Relaxed structures from a DFT study of these cases:
- a regular Si-Si bond with added S near the interface of SiO2 on Si(001) (model 2)
- a regular Si-Si bond near the interface of SiO2 on Si(001) (model 2)

They can include metastable forms and reference structures, such as a clean host or a free molecule. Learned potentials proposed many of the starting structures, and made any amorphous part.

A periodic cell (H6O84SSi167, charge +2), relaxed in r2SCAN:
258
Lattice="12.1738 0 0 0 12.1738 0 0.0833 -0.0539 29.9199" pbc="T T T"
H 12.131 8.181 0.06
Si 9.067 6.953 0.206
Si 7.022 10.748 0.533
Si 4.111 5.253 0.666
O 7.852 7.936 0.666
Si 0.934 0.404 0.807
O 8.602 5.58 0.93
H 3.519 1.234 1.127
Si 10.059 3.008 1.081
O 3.876 6.803 1.066
Si 11.164 7.755 1.087
O 2.043 11.422 1.147
Si 4.905 1.761 1.214
Si 0.023 4.097 1.209
Si 10.907 11.642 1.251
Si 7.312 8.847 1.935
O 2.983 9.099 1.897
Si 6.142 0.055 2.205
Si 8.73 4.589 2.224
Si 1.131 2.334 2.288
Si 4.734 3.759 2.368
Si 3.541 7.65 2.418
Si 9.918 1.149 2.474
Si 12.051 6.065 2.458
Si 10.992 9.654 2.46
Si 2.51 10.565 2.456
Si 6.734 4.274 3.53
Si 5.588 8.005 3.511
Si 7.924 0.664 3.625
Si 9.029 9.19 3.615
Si 4.352 11.5 3.614
Si 2.952 3.005 3.674
Si 1.792 6.67 3.701
Si 10.269 5.455 3.814
Si 0.631 10.22 3.826
Si 11.644 1.812 3.865
Si 6.125 6.126 4.895
Si 3.673 1.166 4.974
Si 7.305 2.479 4.984
Si 9.632 7.349 5.035
Si 4.936 9.72 5.019
Si 8.484 10.997 5.006
Si 10.967 3.652 5.15
Si 2.388 4.833 5.051
Si 0.041 12.105 5.121
Si 1.218 8.425 5.164
Si 5.486 1.832 6.346
Si 4.288 5.478 6.308
Si 1.884 0.564 6.411
Si 9.108 3.033 6.42
Si 7.853 6.705 6.401
Si 11.492 7.884 6.423
Si 3.099 9.09 6.4
Si 6.705 10.369 6.405
Si 10.324 11.544 6.39
Si 0.608 4.266 6.482
Si 6.102 0.024 7.744
Si 4.883 3.658 7.717
Si 3.675 7.268 7.747
Si 9.736 1.193 7.758
Si 1.236 2.393 7.77
Si 8.499 4.873 7.758
Si 12.133 6.087 7.81
Si 7.272 8.534 7.763
Si 10.92 9.73 7.76
Si 2.472 10.916 7.763
Si 7.929 0.601 9.127
Si 11.568 1.778 9.128
Si 3.06 3.028 9.1
Si 6.696 4.247 9.127
Si 1.82 6.712 9.114
Si 5.465 7.914 9.134
Si 9.1 9.126 9.118
Si 0.594 10.339 9.089
Si 4.286 11.575 9.1
Si 10.313 5.46 9.152
Si 2.441 4.864 10.438
Si 3.663 1.196 10.475
Si 7.313 2.411 10.495
Si 10.937 3.609 10.477
Si 6.106 6.092 10.479
Si 9.713 7.319 10.479
Si 1.187 8.545 10.476
Si 4.843 9.756 10.476
Si 8.521 10.945 10.496
Si 12.185 12.124 10.511
Si 5.484 1.783 11.84
Si 0.615 4.222 11.782
Si 4.271 5.465 11.793
Si 11.519 7.935 11.843
Si 2.99 9.206 11.823
Si 6.663 10.397 11.825
Si 1.859 0.548 11.86
Si 9.137 3.004 11.881
Si 7.919 6.741 11.865
Si 10.347 11.514 11.887
Si 3.617 7.337 13.044
Si 1.274 2.414 13.134
Si 4.913 3.637 13.145
Si 12.162 6.076 13.102
Si 8.488 4.889 13.2
Si 7.242 8.587 13.194
Si 9.735 1.154 13.251
Si 10.972 9.704 13.335
Si 6.016 12.142 13.266
Si 2.417 10.935 13.351
Si 10.454 5.199 14.446
Si 1.828 6.686 14.366
Si 5.36 7.98 14.445
Si 11.677 1.708 14.481
Si 3.123 2.974 14.477
Si 7.841 0.606 14.589
Si 6.689 4.279 14.562
Si 8.98 9.429 14.617
Si 0.583 10.329 14.786
Si 4.258 11.493 14.757
Si 2.544 4.895 15.64
Si 5.964 6.17 15.749
Si 7.401 2.489 15.884
Si 11.098 3.467 15.874
Si 1.321 8.363 15.926
Si 3.681 1.256 15.988
Si 12.17 0.085 16.083
Si 8.656 7.683 16.113
Si 4.866 9.574 16.125
Si 8.414 11.134 16.191
S 10.149 6.22 16.485
O 7.352 6.838 16.481
Si 0.784 4.349 17.035
Si 4.053 5.977 17.087
Si 5.58 1.981 17.219
Si 9.355 2.607 17.221
Si 10.106 0.292 17.289
Si 12.036 7.181 17.276
Si 3.261 8.235 17.329
Si 1.851 0.779 17.404
Si 6.744 9.982 17.553
O 0.475 5.795 17.836
O 5.349 3.349 18.069
H 2.256 11.764 18.195
O 6.034 0.85 18.284
O 11.402 8.035 18.455
Si 1.551 2.833 18.602
O 9.149 3.381 18.667
Si 4.279 4.349 18.753
O 2.98 8.541 18.914
O 2.966 3.467 19.133
O 9.985 10.116 19.095
Si 6.007 11.614 19.061
O 8.893 7.801 19.243
Si 7.345 8.388 19.347
Si 10.499 11.622 19.426
O 6.28 7.165 19.515
Si 10.299 8.596 19.488
O 4.513 11.36 19.626
O 0.502 2.838 19.829
O 12.069 11.677 19.857
O 4.921 4.948 20.098
Si 8.918 3.185 20.273
O 7.05 11.668 20.294
O 7.923 1.934 20.49
Si 2.941 8.326 20.532
H 7.276 9.204 20.574
O 9.631 -0.036 20.688
Si 5.41 6.378 20.671
O 2.322 0.018 20.811
O 10.979 8.579 20.928
O 10.331 2.835 20.961
O 8.259 4.474 20.994
O 4.087 7.264 20.987
O 1.444 7.892 20.952
Si 3.653 11.271 20.999
Si 8.12 0.434 21.062
Si 11.908 2.695 21.246
O 3.25 9.732 21.239
Si 0.751 12.062 21.202
Si 12.195 7.854 21.735
O 0.15 1.248 21.826
O 11.732 6.312 21.786
O 6.351 6.011 21.936
O 4.57 11.738 22.226
O 0.146 3.806 22.315
Si 7.355 4.78 22.329
O 0.65 10.888 22.272
H 7.93 0.342 22.508
O 6.579 3.416 22.749
Si 12.028 5.249 22.962
O 0.067 8.58 23.183
O 8.263 5.217 23.594
Si 12.21 10.162 23.569
O 1.169 5.776 23.711
Si 4.596 0.014 23.781
O 4.956 1.581 23.761
O 10.711 10.734 23.782
O 10.827 5.281 24.018
Si 6.114 2.639 24.104
O 3.131 11.896 24.402
Si 9.44 4.775 24.63
O 5.71 11.4 24.625
O 9.557 3.161 24.727
O 7.339 1.838 24.812
O 8.205 10.64 24.757
O 6.322 8.88 24.946
O 0.97 10.449 24.86
O 3.251 5.211 25.01
O 5.619 6.351 24.956
Si 9.726 11.086 25.024
O 5.509 3.744 25.1
O 9.673 0.528 25.227
Si 1.668 5.398 25.191
Si 6.728 10.39 25.346
Si 8.838 1.903 25.44
Si 4.755 5.098 25.508
Si 2.387 10.956 25.484
O 0.984 3.974 25.603
Si 6.058 7.601 25.882
O 3.324 9.697 25.872
O 9.219 5.448 26.084
O 1.29 6.619 26.188
O 10.306 10.164 26.216
O 2.922 2.441 26.541
O 7.397 7.249 26.715
O 0.455 1.553 26.811
Si 1.389 2.902 26.759
O 4.87 7.905 26.935
O 2.14 11.738 26.871
O 8.757 2.222 27.019
O 6.676 10.54 26.977
O 4.734 5.165 27.124
H 3.634 2.639 27.16
Si 8.287 6.026 27.276
Si 3.737 8.991 27.282
O 12.022 8.498 27.491
Si 1.097 7.429 27.581
Si 11.127 9.866 27.566
Si 0.898 0.224 27.661
O 7.312 4.818 27.765
O 11.995 11.209 27.845
O 2.431 8.293 27.926
O 5.439 2.92 28.079
O 1.164 3.685 28.141
Si 5.778 4.512 28.156
O 5.503 0.295 28.262
O 4.416 10.056 28.312
Si 5.829 10.868 28.349
O 9.279 0.145 28.491
Si 8.871 1.714 28.532
O 9.16 6.595 28.522
O 0.919 6.276 28.725
O 10.002 9.777 28.758
Si 5.864 1.675 29.037
O 1.275 0.732 29.159
O 7.457 1.813 29.305
Si 1.316 4.787 29.288
O 9.877 2.641 29.394
O 5.498 5.123 29.618
Si 9.389 11.086 29.575
O 2.881 4.728 29.761

A periodic cell (H6O84SSi167), relaxed in r2SCAN:
258
Lattice="12.1738 0 0 0 12.1738 0 0.0833 -0.0539 29.9199" pbc="T T T"
H 12.121 8.183 0.056
Si 9.066 6.954 0.205
Si 7.021 10.749 0.543
Si 4.108 5.253 0.67
O 7.848 7.935 0.665
Si 0.932 0.407 0.814
O 8.603 5.575 0.918
H 3.518 1.238 1.115
Si 10.055 3.011 1.084
O 3.869 6.804 1.063
Si 11.162 7.757 1.091
O 2.041 11.422 1.145
Si 4.904 1.763 1.219
Si 0.019 4.099 1.216
Si 10.905 11.643 1.256
Si 7.311 8.844 1.943
O 2.982 9.102 1.889
Si 6.137 0.056 2.214
Si 8.729 4.594 2.226
Si 1.128 2.336 2.294
Si 4.732 3.762 2.372
Si 3.538 7.653 2.42
Si 9.912 1.152 2.472
Si 12.051 6.069 2.463
Si 10.989 9.656 2.465
Si 2.507 10.565 2.459
Si 6.734 4.28 3.534
Si 5.584 8.007 3.515
Si 7.921 0.667 3.63
Si 9.027 9.192 3.622
Si 4.344 11.501 3.621
Si 2.95 3.009 3.681
Si 1.792 6.676 3.707
Si 10.266 5.462 3.817
Si 0.629 10.223 3.83
Si 11.636 1.816 3.866
Si 6.124 6.13 4.903
Si 3.669 1.169 4.98
Si 7.305 2.484 4.987
Si 9.631 7.352 5.044
Si 4.934 9.722 5.026
Si 8.482 11.001 5.014
Si 2.386 4.839 5.057
Si 0.034 12.111 5.122
Si 10.964 3.658 5.154
Si 1.214 8.429 5.171
Si 5.486 1.835 6.348
Si 4.287 5.48 6.318
Si 1.873 0.572 6.412
Si 9.107 3.039 6.426
Si 7.852 6.707 6.412
Si 11.491 7.888 6.435
Si 3.095 9.094 6.408
Si 6.702 10.372 6.413
Si 10.321 11.55 6.399
Si 0.606 4.272 6.487
Si 6.103 0.03 7.748
Si 4.89 3.658 7.723
Si 9.734 1.201 7.766
Si 1.231 2.401 7.777
Si 8.499 4.875 7.771
Si 12.129 6.087 7.822
Si 3.673 7.273 7.757
Si 7.272 8.538 7.773
Si 10.914 9.734 7.771
Si 2.46 10.927 7.761
Si 7.927 0.613 9.136
Si 11.564 1.795 9.139
Si 3.065 3.03 9.101
Si 6.698 4.244 9.139
Si 1.818 6.714 9.126
Si 5.463 7.916 9.143
Si 9.097 9.13 9.134
Si 0.59 10.343 9.098
Si 4.275 11.583 9.089
Si 10.312 5.458 9.171
Si 2.45 4.862 10.443
Si 3.674 1.201 10.48
Si 7.341 2.424 10.518
Si 10.913 3.605 10.507
Si 6.123 6.097 10.486
Si 9.702 7.316 10.493
Si 1.174 8.544 10.489
Si 4.831 9.775 10.459
Si 8.51 10.957 10.5
Si 12.174 12.134 10.511
Si 5.499 1.8 11.847
Si 0.621 4.219 11.775
Si 4.283 5.472 11.797
Si 2.991 9.206 11.818
Si 6.633 10.411 11.81
Si 1.862 0.548 11.854
Si 7.904 6.783 11.89
Si 11.509 7.935 11.863
Si 10.346 11.515 11.889
Si 9.107 3.091 11.951
Si 3.642 7.351 13.049
Si 1.28 2.41 13.132
Si 12.189 6.063 13.098
Si 9.73 1.169 13.231
Si 4.944 3.654 13.159
Si 7.273 8.663 13.193
Si 6.025 -0.021 13.262
Si 10.921 9.71 13.338
Si 2.411 10.931 13.348
Si 8.515 5.062 13.368
Si 1.848 6.692 14.359
Si 5.397 7.971 14.439
Si 11.69 1.657 14.467
Si 3.138 2.981 14.465
Si 10.554 5.16 14.499
Si 7.863 0.574 14.595
Si 6.691 4.318 14.61
Si 9.017 9.318 14.694
Si 4.262 11.488 14.745
Si 0.572 10.294 14.765
Si 8.442 7.151 15.351
Si 2.552 4.896 15.634
Si 5.976 6.205 15.836
Si 7.414 2.476 15.867
Si 11.149 3.404 15.861
Si 1.294 8.344 15.93
Si 3.693 1.258 15.97
Si 12.179 0.042 16.065
Si 4.87 9.568 16.112
Si 8.445 11.076 16.176
S 10.148 6.244 16.405
O 7.303 6.944 16.582
Si 0.793 4.34 17.024
Si 4.024 5.993 17.102
Si 5.59 1.988 17.209
Si 9.378 2.591 17.196
Si 11.967 7.149 17.246
Si 10.106 0.274 17.259
Si 3.24 8.25 17.318
Si 1.855 0.777 17.376
Si 6.744 9.983 17.542
O 0.455 5.778 17.816
O 5.351 3.375 18.033
H 2.278 11.781 18.188
O 5.994 0.882 18.322
O 11.397 7.983 18.48
Si 1.567 2.83 18.582
O 9.172 3.358 18.657
Si 4.271 4.348 18.743
O 2.976 8.571 18.913
Si 6.007 11.61 19.033
O 2.986 3.431 19.144
O 10.013 10.105 19.078
O 8.873 7.807 19.311
Si 7.321 8.378 19.295
Si 10.512 11.615 19.39
O 6.269 7.131 19.48
Si 10.287 8.579 19.478
O 4.52 11.345 19.635
O 0.519 2.832 19.822
O 12.08 11.679 19.851
O 4.915 4.925 20.105
Si 8.933 3.177 20.253
O 7.048 11.672 20.279
O 7.937 1.934 20.501
Si 2.947 8.327 20.519
H 7.178 9.171 20.539
Si 5.411 6.368 20.64
O 9.644 12.133 20.66
O 2.332 0.013 20.827
O 10.982 8.593 20.926
Si 8.132 0.42 21.034
O 10.343 2.846 20.968
O 8.269 4.465 20.983
O 4.088 7.258 20.973
O 1.454 7.888 20.959
Si 3.66 11.258 20.995
Si 11.921 2.696 21.229
Si 0.755 12.066 21.19
O 3.251 9.723 21.258
Si 12.194 7.862 21.715
O 0.161 1.252 21.826
O 11.731 6.318 21.784
O 6.349 6.005 21.92
O 4.571 11.726 22.236
O 0.158 3.807 22.309
Si 7.355 4.778 22.301
O 0.647 10.9 22.275
H 7.955 0.319 22.484
O 6.579 3.415 22.741
Si 12.028 5.249 22.947
O 0.07 8.58 23.177
O 8.257 5.209 23.582
Si 12.209 10.159 23.557
O 1.163 5.773 23.714
Si 4.594 0.014 23.779
O 4.954 1.582 23.765
O 10.709 10.729 23.786
O 10.827 5.275 24.01
Si 6.115 2.642 24.091
O 3.131 11.903 24.412
Si 9.435 4.776 24.614
O 5.704 11.408 24.642
O 9.558 3.162 24.73
O 7.336 1.843 24.812
O 8.2 10.639 24.766
O 0.966 10.448 24.858
O 3.244 5.206 25.016
O 5.608 6.357 24.954
O 6.314 8.884 24.952
Si 9.724 11.085 25.021
O 5.508 3.747 25.091
O 9.67 0.527 25.228
Si 1.661 5.396 25.19
Si 8.835 1.903 25.437
Si 6.724 10.394 25.353
Si 4.752 5.097 25.502
Si 2.38 10.957 25.48
O 0.98 3.972 25.611
Si 6.05 7.603 25.882
O 3.318 9.697 25.873
O 9.212 5.452 26.072
O 1.287 6.619 26.191
O 10.3 10.166 26.219
O 2.919 2.441 26.557
O 7.388 7.246 26.713
O 0.453 1.552 26.815
Si 1.385 2.903 26.768
O 4.863 7.907 26.938
O 2.135 11.735 26.872
O 8.757 2.22 27.017
O 6.676 10.537 26.984
O 4.736 5.163 27.119
H 3.631 2.648 27.171
Si 8.285 6.024 27.271
Si 3.733 8.996 27.283
O 12.017 8.499 27.491
Si 1.093 7.429 27.584
Si 11.12 9.867 27.568
Si 0.897 0.223 27.666
O 7.311 4.816 27.761
O 11.992 11.208 27.846
O 2.425 8.296 27.927
O 5.436 2.92 28.08
O 1.154 3.686 28.147
Si 5.776 4.512 28.155
O 5.504 0.296 28.263
O 4.413 10.06 28.312
Si 5.831 10.869 28.358
O 9.278 0.148 28.494
Si 8.871 1.717 28.533
O 9.156 6.597 28.516
O 0.917 6.276 28.725
O 9.997 9.78 28.758
Si 5.861 1.676 29.043
O 1.274 0.731 29.161
O 7.455 1.819 29.301
Si 1.312 4.787 29.298
O 9.875 2.649 29.391
O 5.494 5.129 29.614
Si 9.387 11.089 29.582
O 2.882 4.73 29.753

A periodic cell (H6O84SSi167), relaxed in r2SCAN:
258
Lattice="12.1738 0 0 0 12.1738 0 0.0833 -0.0539 29.9199" pbc="T T T"
H 12.139 8.187 0.056
Si 9.076 6.962 0.193
Si 7.032 10.754 0.541
Si 4.111 5.248 0.653
O 7.856 7.93 0.671
Si 0.927 0.407 0.826
O 8.627 5.57 0.892
O 3.876 6.801 1.049
H 3.518 1.242 1.104
Si 10.056 3.008 1.084
Si 11.172 7.758 1.083
O 2.044 11.423 1.136
Si 4.905 1.767 1.205
Si 0.022 4.09 1.205
Si 10.908 11.638 1.269
Si 7.316 8.846 1.94
O 2.985 9.101 1.878
Si 6.138 0.061 2.206
Si 8.733 4.601 2.212
Si 1.129 2.337 2.298
Si 4.733 3.763 2.361
Si 3.543 7.65 2.405
Si 2.512 10.564 2.448
Si 9.911 1.152 2.475
Si 12.057 6.064 2.45
Si 10.995 9.648 2.468
Si 6.736 4.284 3.521
Si 5.585 8.008 3.506
Si 7.92 0.668 3.628
Si 9.029 9.192 3.619
Si 4.348 11.501 3.612
Si 2.956 3.009 3.676
Si 1.796 6.675 3.694
Si 10.269 5.465 3.806
Si 0.637 10.224 3.825
Si 11.635 1.817 3.868
Si 6.125 6.131 4.894
Si 3.673 1.169 4.973
Si 7.306 2.488 4.98
Si 2.389 4.84 5.049
Si 9.633 7.351 5.038
Si 4.935 9.722 5.017
Si 8.484 11.002 5.01
Si 10.962 3.663 5.15
Si 0.039 12.111 5.118
Si 1.222 8.428 5.161
Si 5.489 1.836 6.343
Si 4.287 5.482 6.31
Si 1.88 0.572 6.406
Si 9.105 3.042 6.423
Si 7.852 6.709 6.402
Si 11.495 7.891 6.423
Si 3.099 9.095 6.4
Si 6.703 10.37 6.406
Si 10.326 11.549 6.393
Si 0.608 4.275 6.479
Si 6.102 0.027 7.742
Si 4.886 3.659 7.716
Si 3.675 7.275 7.75
Si 9.738 1.201 7.758
Si 1.236 2.403 7.768
Si 8.494 4.88 7.766
Si 12.134 6.095 7.811
Si 7.271 8.537 7.767
Si 10.92 9.734 7.765
Si 2.464 10.927 7.755
Si 7.932 0.6 9.124
Si 11.574 1.784 9.129
Si 3.064 3.032 9.101
Si 6.687 4.257 9.136
Si 1.82 6.722 9.119
Si 5.461 7.92 9.139
Si 9.099 9.13 9.123
Si 0.597 10.345 9.092
Si 4.276 11.578 9.09
Si 10.314 5.471 9.153
Si 2.452 4.871 10.435
Si 3.665 1.195 10.476
Si 7.318 2.412 10.488
Si 10.943 3.618 10.472
Si 6.099 6.105 10.495
Si 9.709 7.323 10.487
Si 1.183 8.552 10.487
Si 4.833 9.772 10.466
Si 8.518 10.951 10.498
Si 12.178 12.127 10.515
Si 5.49 1.789 11.838
Si 0.63 4.233 11.771
Si 4.259 5.488 11.818
Si 2.994 9.203 11.834
Si 6.651 10.387 11.81
Si 1.862 0.535 11.865
Si 9.139 3.016 11.87
Si 7.908 6.762 11.874
Si 11.512 7.953 11.854
Si 10.354 11.495 11.894
Si 1.281 2.414 13.117
Si 4.935 3.651 13.142
Si 12.171 6.081 13.082
Si 3.609 7.357 13.103
Si 9.738 1.155 13.224
Si 8.509 4.901 13.185
Si 7.268 8.632 13.191
Si 6.028 12.141 13.251
Si 10.905 9.688 13.367
Si 2.41 10.918 13.374
Si 10.469 5.222 14.425
Si 1.786 6.718 14.411
Si 5.401 7.992 14.45
Si 11.684 1.694 14.454
Si 3.135 2.979 14.454
Si 7.856 0.603 14.573
Si 6.708 4.316 14.556
Si 8.98 9.242 14.691
Si 0.557 10.281 14.794
Si 4.28 11.483 14.757
Si 2.544 4.896 15.616
Si 7.411 2.499 15.847
Si 11.094 3.468 15.805
Si 6.034 6.208 15.78
Si 12.172 0.066 16.042
Si 3.699 1.26 15.966
Si 1.22 8.341 16.049
Si 4.888 9.568 16.148
Si 8.432 11.093 16.116
S 10.108 6.304 16.324
O 7.318 6.839 16.595
Si 8.593 7.912 16.641
Si 0.775 4.311 16.975
Si 4.058 5.984 17.045
Si 10.096 0.291 17.221
Si 5.597 2.008 17.197
Si 9.373 2.609 17.171
Si 3.248 8.231 17.326
Si 1.859 0.753 17.359
Si 11.874 7.072 17.353
Si 6.779 9.963 17.587
O 0.465 5.722 17.813
O 5.371 3.389 18.034
H 2.275 11.743 18.156
O 6.025 0.906 18.303
Si 1.563 2.808 18.534
O 9.184 3.369 18.637
Si 4.269 4.362 18.709
O 11.18 7.64 18.682
O 3.031 8.524 18.933
O 10.296 10.078 18.901
Si 6.011 11.632 19.007
O 2.978 3.438 19.07
Si 10.589 11.614 19.327
O 6.292 7.104 19.539
Si 7.166 8.497 19.523
Si 10.271 8.625 19.582
O 4.525 11.385 19.62
O 0.528 2.839 19.782
O 8.748 8.135 19.807
O 12.132 11.788 19.844
O 4.862 4.932 20.097
Si 8.956 3.16 20.232
O 7.048 11.665 20.261
O 7.997 1.888 20.463
Si 2.981 8.327 20.544
O 9.653 12.006 20.597
Si 5.4 6.342 20.672
H 6.706 9.228 20.727
O 2.368 0.054 20.848
O 10.365 2.83 20.944
Si 8.175 0.373 20.997
O 8.277 4.435 20.974
O 4.109 7.264 21.038
O 1.488 7.898 20.989
O 11.079 8.77 20.972
Si 3.684 11.28 20.99
Si 11.948 2.74 21.2
O 3.269 9.746 21.244
Si 0.788 12.134 21.203
Si 12.232 7.946 21.749
O 0.217 1.327 21.847
O 11.693 6.427 21.82
O 6.332 5.939 21.942
O 0.166 3.902 22.229
O 4.603 11.722 22.237
Si 7.366 4.734 22.296
O 0.655 10.975 22.294
H 8.024 0.282 22.451
O 6.612 3.356 22.72
Si 12.02 5.311 22.929
O 0.148 8.645 23.22
O 8.259 5.174 23.58
Si 12.224 10.225 23.574
O 1.161 5.806 23.709
Si 4.617 0.012 23.776
O 4.959 1.581 23.78
O 10.708 10.752 23.794
O 10.827 5.268 23.998
Si 6.132 2.632 24.089
O 3.155 11.918 24.422
Si 9.442 4.773 24.618
O 5.716 11.413 24.655
O 7.345 1.831 24.819
O 9.569 3.162 24.77
O 8.205 10.628 24.781
O 5.567 6.365 24.945
O 6.295 8.887 24.95
O 0.951 10.544 24.893
O 3.23 5.162 25.023
Si 9.724 11.086 25.035
O 5.538 3.762 25.061
Si 1.653 5.407 25.181
O 9.67 0.525 25.257
Si 6.726 10.386 25.362
Si 8.835 1.901 25.459
Si 4.745 5.081 25.501
Si 2.38 11.008 25.501
O 0.919 4.009 25.605
Si 6.024 7.602 25.874
O 3.277 9.734 25.924
O 9.219 5.482 26.06
O 1.315 6.634 26.186
O 10.306 10.16 26.225
O 2.858 2.505 26.417
H 3.2 1.65 26.687
Si 1.319 2.904 26.725
O 7.37 7.253 26.699
O 0.381 1.556 26.837
O 4.84 7.916 26.932
O 2.166 11.863 26.868
O 8.731 2.208 27.04
O 6.671 10.527 26.994
O 4.764 5.159 27.114
Si 8.29 6.05 27.26
Si 3.718 8.999 27.31
O 12.011 8.472 27.484
Si 1.096 7.417 27.587
Si 11.129 9.844 27.566
Si 0.868 0.236 27.678
O 7.338 4.84 27.772
O 12.043 11.161 27.834
O 2.416 8.295 27.957
O 5.555 2.908 28.064
O 1.158 3.67 28.125
Si 5.804 4.502 28.145
O 5.48 0.29 28.258
O 4.411 10.053 28.339
Si 5.828 10.866 28.367
O 9.345 0.134 28.482
Si 8.884 1.688 28.545
O 9.163 6.638 28.499
O 0.91 6.254 28.715
O 10.018 9.768 28.767
Si 5.885 1.664 29.037
O 1.245 0.743 29.17
O 7.481 1.706 29.342
Si 1.315 4.765 29.279
O 9.871 2.646 29.394
O 5.497 5.114 29.605
Si 9.408 11.082 29.582
O 2.878 4.724 29.75
